Relaxed structures: P42/mnm RuO2(100) on Pmc21 AlGaN2(100) [wurtzite (11-20)]

6 cells of RuO2(100) on 3 of AlGaN2(100), with [01-1] along [010]; the film is strained by +0.5% and −1.0% in the plane and +0.5% along its normal. The learned potential PET-MAD placed the film on the substrate, for up to three pairs of terminations. DFT then relaxed up to 6 Å on each side of the interface, with the rest of the substrate held and the rest of the film rigid, and the same atoms of each slab alone.

The interface (36 Al, 36 Ga, 72 N, 72 O and 36 Ru atoms), relaxed in r2SCAN+rVV10:
252
Lattice="0 5.4351 0 -15.2632 0 0 0 0 44.8" pbc="T T F"
N -14.648 0.947 6.646
N -9.56 0.947 6.646
N -4.472 0.947 6.646
N -12.105 4.485 6.647
N -7.017 4.485 6.647
N -1.93 4.485 6.647
Ga -12.839 0.736 6.826
Ga -7.752 0.736 6.826
Ga -2.664 0.736 6.826
Ga -10.296 4.695 6.826
Ga -5.208 4.695 6.826
Ga -0.12 4.695 6.826
Al -15.259 1.836 8.154
N -12.06 1.845 8.179
Al -10.171 1.836 8.154
N -6.972 1.845 8.179
Al -5.084 1.836 8.154
N -1.884 1.845 8.179
N -14.607 3.588 8.18
Al -12.718 3.597 8.153
N -9.519 3.588 8.18
Al -7.631 3.597 8.153
N -4.431 3.588 8.18
Al -2.543 3.597 8.153
Ga -12.723 0.906 9.78
Ga -7.635 0.906 9.78
Ga -2.547 0.906 9.78
N -14.685 0.953 9.756
N -9.597 0.953 9.756
N -4.509 0.953 9.756
N -12.142 4.481 9.755
Ga -10.18 4.528 9.78
N -7.054 4.481 9.755
Ga -5.092 4.528 9.78
N -1.966 4.481 9.755
Ga -0.004 4.528 9.78
N -12.069 1.85 11.329
Al -10.177 1.818 11.331
N -6.981 1.85 11.329
Al -5.09 1.818 11.331
N -1.894 1.85 11.329
Al -0.002 1.818 11.331
N -14.614 3.585 11.33
Al -12.722 3.617 11.331
N -9.526 3.585 11.33
Al -7.634 3.617 11.331
N -4.438 3.585 11.33
Al -2.546 3.617 11.331
N -14.683 0.944 12.899
Ga -12.722 0.915 12.899
N -9.595 0.944 12.899
Ga -7.634 0.915 12.899
N -4.507 0.944 12.899
Ga -2.546 0.915 12.899
N -12.139 4.491 12.899
Ga -10.178 4.52 12.899
N -7.051 4.491 12.899
Ga -5.09 4.52 12.899
N -1.963 4.491 12.899
Ga -0.002 4.52 12.899
Al -10.176 1.816 14.469
Al -5.088 1.816 14.469
Al 0 1.816 14.469
N -12.064 1.854 14.469
N -6.976 1.854 14.469
N -1.889 1.854 14.469
N -14.608 3.581 14.469
Al -12.72 3.619 14.469
N -9.52 3.581 14.469
Al -7.632 3.619 14.469
N -4.433 3.581 14.469
Al -2.544 3.619 14.469
N -14.683 0.944 16.04
Ga -12.722 0.915 16.04
N -9.595 0.944 16.04
Ga -7.634 0.915 16.04
N -4.507 0.944 16.04
Ga -2.546 0.915 16.04
N -12.139 4.491 16.04
Ga -10.178 4.52 16.04
N -7.051 4.491 16.04
Ga -5.09 4.52 16.04
N -1.963 4.491 16.04
Ga -0.002 4.52 16.04
Al -10.176 1.816 17.611
Al -5.088 1.816 17.611
Al 0 1.816 17.611
N -12.064 1.854 17.611
N -6.976 1.854 17.611
N -1.889 1.854 17.611
N -14.608 3.581 17.611
Al -12.72 3.619 17.611
N -9.52 3.581 17.611
Al -7.632 3.619 17.611
N -4.433 3.581 17.611
Al -2.544 3.619 17.611
Ga -12.724 0.859 19.128
N -9.575 0.889 19.141
N -14.687 0.948 19.179
Ga -7.62 0.898 19.199
N -4.501 0.986 19.202
Ga -2.548 0.973 19.207
N -12.124 4.451 19.159
Ga -10.157 4.474 19.205
N -7.04 4.472 19.193
N -1.969 4.548 19.175
Ga -0.016 4.534 19.176
Ga -5.085 4.552 19.189
N -12.064 1.731 20.68
Al -10.16 1.703 20.72
Al -0.015 1.862 20.724
Al -12.698 3.499 20.666
N -6.956 1.803 20.799
Al -5.075 1.902 20.762
N -1.894 1.988 20.759
N -9.506 3.47 20.75
N -14.604 3.617 20.776
Al -7.621 3.567 20.764
N -4.439 3.69 20.809
Al -2.554 3.758 20.783
Ga -12.724 0.664 22.195
N -9.52 0.736 22.206
N -12.082 4.281 22.217
N -14.684 1.004 22.299
Ga -0.02 4.611 22.322
N -1.956 4.744 22.307
Ga -7.593 0.832 22.413
N -4.474 1.112 22.358
Ga -2.532 1.183 22.406
Ga -10.132 4.336 22.39
N -7.047 4.402 22.355
Ga -5.121 4.687 22.374
Al -12.588 3.154 23.584
N -12.007 1.447 23.667
Al -10.19 1.523 23.721
Al -0.052 1.924 23.819
Al -5.069 2.05 23.858
N -1.865 2.359 23.904
N -9.499 3.3 23.938
Al -7.658 3.434 23.915
N -14.43 3.634 23.883
N -6.905 1.711 24.049
N -4.419 3.93 23.982
Al -2.54 4.105 23.98
O -1.968 0.028 25.108
O -9.436 0.913 25.202
O -11.851 3.297 25.159
O -14.544 4.305 25.198
O -6.89 4.37 25.193
O -4.303 1.89 25.405
Ru -0.213 0.586 25.949
Ru -7.551 0.658 25.903
Ru -2.442 1.885 25.89
Ru -10.084 2.702 25.998
Ru -5.037 4.015 25.954
Ru -12.771 4.44 26.256
O -5.733 0.292 26.695
O -0.645 2.243 26.691
O -8.284 2.327 26.726
O -3.207 3.753 26.691
O -13.588 0.652 26.786
O -10.852 4.262 26.896
O -10.844 1.51 27.407
O -5.782 3.069 27.405
O -0.768 4.775 27.45
O -8.3 5.044 27.384
O -3.225 1.131 27.472
O -13.406 3.225 27.477
Ru -5.029 1.389 28.215
Ru -7.577 3.34 28.206
Ru -2.539 4.929 28.197
Ru -12.635 1.578 28.25
Ru -15.206 3.274 28.274
Ru -10.068 5.26 28.258
O -6.824 1.658 29.047
O -14.452 1.667 29.13
O -1.729 3.37 29.093
O -9.341 3.575 29.1
O -4.298 5.187 29.069
O -11.884 5.384 29.102
O -1.759 0.668 29.62
O -4.282 2.518 29.628
O -11.875 2.627 29.644
O -14.449 4.38 29.641
O -6.802 4.388 29.631
O -9.308 0.851 29.651
Ru -15.228 0.546 30.479
Ru -7.559 0.583 30.493
Ru -2.506 2.324 30.481
Ru -10.105 2.421 30.497
Ru -12.661 4.215 30.486
Ru -5.041 4.161 30.492
O -13.439 0.364 31.357
O -5.807 0.364 31.357
O -8.351 2.176 31.357
O -0.719 2.176 31.357
O -10.895 3.987 31.357
O -3.263 3.987 31.357
O -10.897 1.27 31.859
O -3.265 1.27 31.859
O -13.441 3.082 31.859
O -5.809 3.082 31.859
O -8.353 4.894 31.859
O -0.722 4.894 31.859
Ru -12.66 1.47 32.732
Ru -5.028 1.47 32.732
Ru -15.204 3.282 32.732
Ru -7.572 3.282 32.732
Ru -10.116 5.094 32.732
Ru -2.484 5.094 32.732
O -14.43 1.675 33.592
O -6.798 1.675 33.592
O -9.342 3.486 33.592
O -1.71 3.486 33.592
O -11.886 5.298 33.592
O -4.254 5.298 33.592
O -9.343 0.771 34.119
O -1.711 0.771 34.119
O -11.887 2.583 34.119
O -4.255 2.583 34.119
O -14.431 4.394 34.119
O -6.799 4.394 34.119
Ru -15.201 0.573 34.984
Ru -7.569 0.573 34.984
Ru -10.113 2.385 34.984
Ru -2.482 2.385 34.984
Ru -12.657 4.196 34.984
Ru -5.026 4.196 34.984
O -13.43 0.373 35.847
O -5.798 0.373 35.847
O -8.342 2.185 35.847
O -0.71 2.185 35.847
O -10.886 3.997 35.847
O -3.254 3.997 35.847
O -10.87 1.298 36.393
O -3.238 1.298 36.393
O -13.414 3.11 36.393
O -5.782 3.11 36.393
O -8.326 4.921 36.393
O -0.694 4.921 36.393
Ru -12.703 1.413 37.237
Ru -5.072 1.413 37.237
Ru -15.247 3.224 37.237
Ru -7.615 3.224 37.237
Ru -10.159 5.036 37.237
Ru -2.528 5.036 37.237
O -11.769 0.035 38.153
O -4.137 0.035 38.153
O -14.313 1.847 38.153
O -6.681 1.847 38.153
O -9.225 3.659 38.153
O -1.593 3.659 38.153

The strained slab of P42/mnm RuO2(100) alone (72 O and 36 Ru atoms), relaxed in r2SCAN+rVV10:
108
Lattice="0 5.4351 0 -15.2632 0 0 0 0 26.88" pbc="T T F"
O -9.214 0.942 6.886
O -1.582 0.942 6.886
O -11.758 2.754 6.886
O -4.126 2.754 6.886
O -14.302 4.566 6.886
O -6.67 4.566 6.886
Ru -15.254 0.489 7.822
Ru -7.622 0.489 7.822
Ru -10.166 2.3 7.822
Ru -2.534 2.3 7.822
Ru -12.71 4.112 7.822
Ru -5.078 4.112 7.822
O -13.421 0.38 8.663
O -5.79 0.38 8.663
O -8.333 2.191 8.663
O -0.702 2.191 8.663
O -10.877 4.003 8.663
O -3.246 4.003 8.663
O -10.893 1.259 9.213
O -3.261 1.259 9.213
O -13.437 3.07 9.213
O -5.805 3.07 9.213
O -8.349 4.882 9.213
O -0.717 4.882 9.213
Ru -12.664 1.458 10.07
Ru -5.032 1.458 10.07
Ru -15.208 3.27 10.07
Ru -7.576 3.27 10.07
Ru -10.12 5.082 10.07
Ru -2.489 5.082 10.07
O -14.442 1.649 10.933
O -6.811 1.649 10.933
O -9.354 3.461 10.933
O -1.723 3.461 10.933
O -11.898 5.272 10.933
O -4.267 5.272 10.933
O -9.357 0.74 11.46
O -1.726 0.74 11.46
O -11.901 2.551 11.46
O -4.27 2.551 11.46
O -14.445 4.363 11.46
O -6.814 4.363 11.46
Ru -15.219 0.537 12.324
Ru -7.588 0.537 12.324
Ru -10.131 2.349 12.324
Ru -2.5 2.349 12.324
Ru -12.675 4.161 12.324
Ru -5.044 4.161 12.324
O -13.446 0.338 13.187
O -5.815 0.338 13.187
O -8.359 2.15 13.187
O -0.727 2.15 13.187
O -10.902 3.962 13.187
O -3.271 3.962 13.187
O -10.905 1.245 13.689
O -3.273 1.245 13.689
O -13.449 3.056 13.689
O -5.817 3.056 13.689
O -8.361 4.868 13.689
O -0.729 4.868 13.689
Ru -12.668 1.445 14.562
Ru -5.036 1.445 14.562
Ru -15.211 3.256 14.562
Ru -7.58 3.256 14.562
Ru -10.124 5.068 14.562
Ru -2.492 5.068 14.562
O -14.437 1.649 15.421
O -6.806 1.649 15.421
O -9.35 3.46 15.421
O -1.718 3.46 15.421
O -11.893 5.272 15.421
O -4.262 5.272 15.421
O -9.351 0.745 15.949
O -1.719 0.745 15.949
O -11.895 2.557 15.949
O -4.263 2.557 15.949
O -14.438 4.369 15.949
O -6.807 4.369 15.949
Ru -15.209 0.547 16.814
Ru -7.577 0.547 16.814
Ru -10.121 2.359 16.814
Ru -2.49 2.359 16.814
Ru -12.665 4.17 16.814
Ru -5.033 4.17 16.814
O -13.437 0.348 17.677
O -5.806 0.348 17.677
O -8.35 2.159 17.677
O -0.718 2.159 17.677
O -10.893 3.971 17.677
O -3.262 3.971 17.677
O -10.877 1.272 18.223
O -3.246 1.272 18.223
O -13.421 3.084 18.223
O -5.79 3.084 18.223
O -8.334 4.896 18.223
O -0.702 4.896 18.223
Ru -12.711 1.387 19.067
Ru -5.079 1.387 19.067
Ru -15.255 3.199 19.067
Ru -7.623 3.199 19.067
Ru -10.167 5.011 19.067
Ru -2.535 5.011 19.067
O -11.777 0.01 19.983
O -4.145 0.01 19.983
O -14.321 1.821 19.983
O -6.689 1.821 19.983
O -9.233 3.633 19.983
O -1.601 3.633 19.983

The interface (36 Al, 36 Ga, 72 N, 72 O and 36 Ru atoms), relaxed in r2SCAN+rVV10:
252
Lattice="0 5.4351 0 -15.2632 0 0 0 0 44.8" pbc="T T F"
N -12.029 1.844 6.617
N -6.941 1.844 6.617
N -1.853 1.844 6.617
N -14.574 3.591 6.618
N -9.486 3.591 6.618
N -4.398 3.591 6.618
Al -10.269 1.993 6.829
Al -5.181 1.993 6.829
Al -0.094 1.993 6.829
Al -12.814 3.441 6.832
Al -7.726 3.441 6.832
Al -2.639 3.441 6.832
Ga -12.71 0.9 8.134
Ga -7.622 0.9 8.134
Ga -2.534 0.9 8.134
Ga -15.253 4.534 8.135
Ga -10.166 4.534 8.135
Ga -5.078 4.534 8.135
N -14.666 0.937 8.186
N -9.578 0.937 8.186
N -4.49 0.937 8.186
N -12.123 4.497 8.187
N -7.035 4.497 8.187
N -1.947 4.497 8.187
Al -15.261 1.819 9.776
N -12.069 1.841 9.752
Al -10.173 1.819 9.776
N -6.981 1.841 9.752
Al -5.085 1.819 9.776
N -1.893 1.841 9.752
N -14.613 3.593 9.751
Al -12.718 3.615 9.777
N -9.526 3.593 9.751
Al -7.63 3.615 9.777
N -4.438 3.593 9.751
Al -2.542 3.615 9.777
N -14.675 0.94 11.329
Ga -12.716 0.913 11.326
N -9.587 0.94 11.329
Ga -7.629 0.913 11.326
N -4.5 0.94 11.329
Ga -2.541 0.913 11.326
Ga -15.26 4.521 11.326
N -12.131 4.494 11.329
Ga -10.172 4.521 11.326
N -7.043 4.494 11.329
Ga -5.084 4.521 11.326
N -1.956 4.494 11.329
Al -10.176 1.816 12.894
Al -5.088 1.816 12.894
Al 0 1.816 12.894
N -12.064 1.854 12.894
N -6.976 1.854 12.894
N -1.889 1.854 12.894
N -14.608 3.581 12.894
Al -12.72 3.619 12.894
N -9.52 3.581 12.894
Al -7.632 3.619 12.894
N -4.433 3.581 12.894
Al -2.544 3.619 12.894
N -14.683 0.944 14.465
Ga -12.722 0.915 14.465
N -9.595 0.944 14.465
Ga -7.634 0.915 14.465
N -4.507 0.944 14.465
Ga -2.546 0.915 14.465
N -12.139 4.491 14.465
Ga -10.178 4.52 14.465
N -7.051 4.491 14.465
Ga -5.09 4.52 14.465
N -1.963 4.491 14.465
Ga -0.002 4.52 14.465
Al -10.176 1.816 16.036
Al -5.088 1.816 16.036
Al 0 1.816 16.036
N -12.064 1.854 16.036
N -6.976 1.854 16.036
N -1.889 1.854 16.036
N -14.608 3.581 16.036
Al -12.72 3.619 16.036
N -9.52 3.581 16.036
Al -7.632 3.619 16.036
N -4.433 3.581 16.036
Al -2.544 3.619 16.036
N -14.683 0.944 17.607
Ga -12.722 0.915 17.607
N -9.595 0.944 17.607
Ga -7.634 0.915 17.607
N -4.507 0.944 17.607
Ga -2.546 0.915 17.607
N -12.139 4.491 17.607
Ga -10.178 4.52 17.607
N -7.051 4.491 17.607
Ga -5.09 4.52 17.607
N -1.963 4.491 17.607
Ga -0.002 4.52 17.607
N -4.421 3.534 19.144
Al -7.637 3.566 19.13
Al -15.258 1.848 19.19
Al -10.192 1.831 19.177
N -6.974 1.806 19.159
Al -5.075 1.77 19.194
N -1.884 1.829 19.188
N -12.078 1.905 19.177
N -14.616 3.629 19.199
N -9.532 3.593 19.174
Al -2.533 3.6 19.193
Al -12.729 3.677 19.199
Ga -7.63 0.784 20.659
N -4.496 0.829 20.739
N -7.045 4.373 20.68
Ga -5.079 4.411 20.724
N -12.155 4.629 20.746
Ga -10.208 4.563 20.722
Ga -2.542 0.871 20.76
N -14.683 1.049 20.807
N -9.6 0.972 20.773
Ga -12.732 1.056 20.791
N -1.945 4.45 20.792
Ga -0.002 4.613 20.752
N -6.952 1.64 22.22
Al -7.654 3.381 22.189
N -4.378 3.38 22.221
Al -10.203 1.917 22.317
N -12.062 2.11 22.319
N -9.538 3.649 22.287
Al -5.067 1.633 22.365
N -1.897 1.762 22.353
Al -0.031 1.977 22.374
Al -2.52 3.528 22.392
N -14.6 3.749 22.353
Al -12.721 3.887 22.388
Ga -7.551 0.434 23.563
N -7.016 4.089 23.673
Ga -5.161 4.248 23.702
Ga -0.03 4.755 23.831
N -4.521 0.678 23.921
Ga -2.63 0.726 23.886
N -9.417 0.998 23.865
Ga -10.212 4.586 23.87
N -12.129 5.005 23.855
N -14.673 1.299 23.979
Ga -12.753 1.375 23.963
N -1.906 4.369 24.008
O -9.479 1.646 25.182
O -12.171 2.796 25.205
O -6.809 0.482 25.259
O -1.826 1.669 25.256
O -4.385 3.637 25.287
O -14.533 4.712 25.486
Ru -2.495 3.393 25.942
Ru -12.645 4.645 25.913
Ru -15.238 1.319 25.987
Ru -10.409 3.357 25.992
Ru -5.04 5.421 26.034
Ru -7.714 1.74 26.249
O -13.417 1.096 26.727
O -0.674 3.053 26.718
O -10.866 5.008 26.741
O -8.534 3.389 26.82
O -3.217 5.084 26.752
O -5.808 1.575 26.909
O -3.247 2.36 27.424
O -5.792 4.258 27.446
O -0.728 0.403 27.455
O -8.365 0.551 27.505
O -10.964 2.136 27.502
O -13.431 3.901 27.503
Ru -2.525 0.659 28.239
Ru -12.749 2.263 28.23
Ru -15.245 4.149 28.242
Ru -10.16 0.607 28.305
Ru -5.027 2.575 28.281
Ru -7.594 4.339 28.271
O -11.946 0.698 29.124
O -4.297 0.889 29.121
O -14.514 2.515 29.094
O -6.843 2.704 29.123
O -1.775 4.412 29.078
O -9.398 4.429 29.157
O -9.4 1.705 29.673
O -1.756 1.707 29.666
O -11.97 3.432 29.654
O -4.265 3.598 29.681
O -14.496 5.275 29.659
O -6.826 5.382 29.671
Ru -15.254 1.486 30.52
Ru -7.612 1.536 30.515
Ru -10.176 3.309 30.51
Ru -2.513 3.338 30.523
Ru -12.72 5.085 30.511
Ru -5.058 5.175 30.523
O -13.477 1.31 31.385
O -5.846 1.31 31.385
O -8.39 3.122 31.385
O -0.758 3.122 31.385
O -10.934 4.934 31.385
O -3.302 4.934 31.385
O -8.392 0.405 31.887
O -0.76 0.405 31.887
O -10.936 2.217 31.887
O -3.304 2.217 31.887
O -13.48 4.029 31.887
O -5.848 4.029 31.887
Ru -10.155 0.605 32.76
Ru -2.523 0.605 32.76
Ru -12.698 2.417 32.76
Ru -5.067 2.417 32.76
Ru -15.242 4.228 32.76
Ru -7.611 4.228 32.76
O -11.924 0.809 33.62
O -4.293 0.809 33.62
O -14.468 2.621 33.62
O -6.837 2.621 33.62
O -9.38 4.433 33.62
O -1.749 4.433 33.62
O -9.382 1.717 34.147
O -1.75 1.717 34.147
O -11.926 3.529 34.147
O -4.294 3.529 34.147
O -14.47 5.341 34.147
O -6.838 5.341 34.147
Ru -15.24 1.519 35.013
Ru -7.608 1.519 35.013
Ru -10.152 3.331 35.013
Ru -2.521 3.331 35.013
Ru -12.696 5.143 35.013
Ru -5.064 5.143 35.013
O -13.468 1.32 35.875
O -5.837 1.32 35.875
O -8.38 3.131 35.875
O -0.749 3.131 35.875
O -10.924 4.943 35.875
O -3.293 4.943 35.875
O -8.364 0.433 36.422
O -0.733 0.433 36.422
O -10.908 2.244 36.422
O -3.277 2.244 36.422
O -13.452 4.056 36.422
O -5.821 4.056 36.422
Ru -10.198 0.548 37.265
Ru -2.567 0.548 37.265
Ru -12.742 2.359 37.265
Ru -5.11 2.359 37.265
Ru -7.654 4.171 37.265
Ru -0.023 4.171 37.265
O -11.808 0.982 38.182
O -4.176 0.982 38.182
O -14.352 2.794 38.182
O -6.72 2.794 38.182
O -9.264 4.605 38.182
O -1.632 4.605 38.182
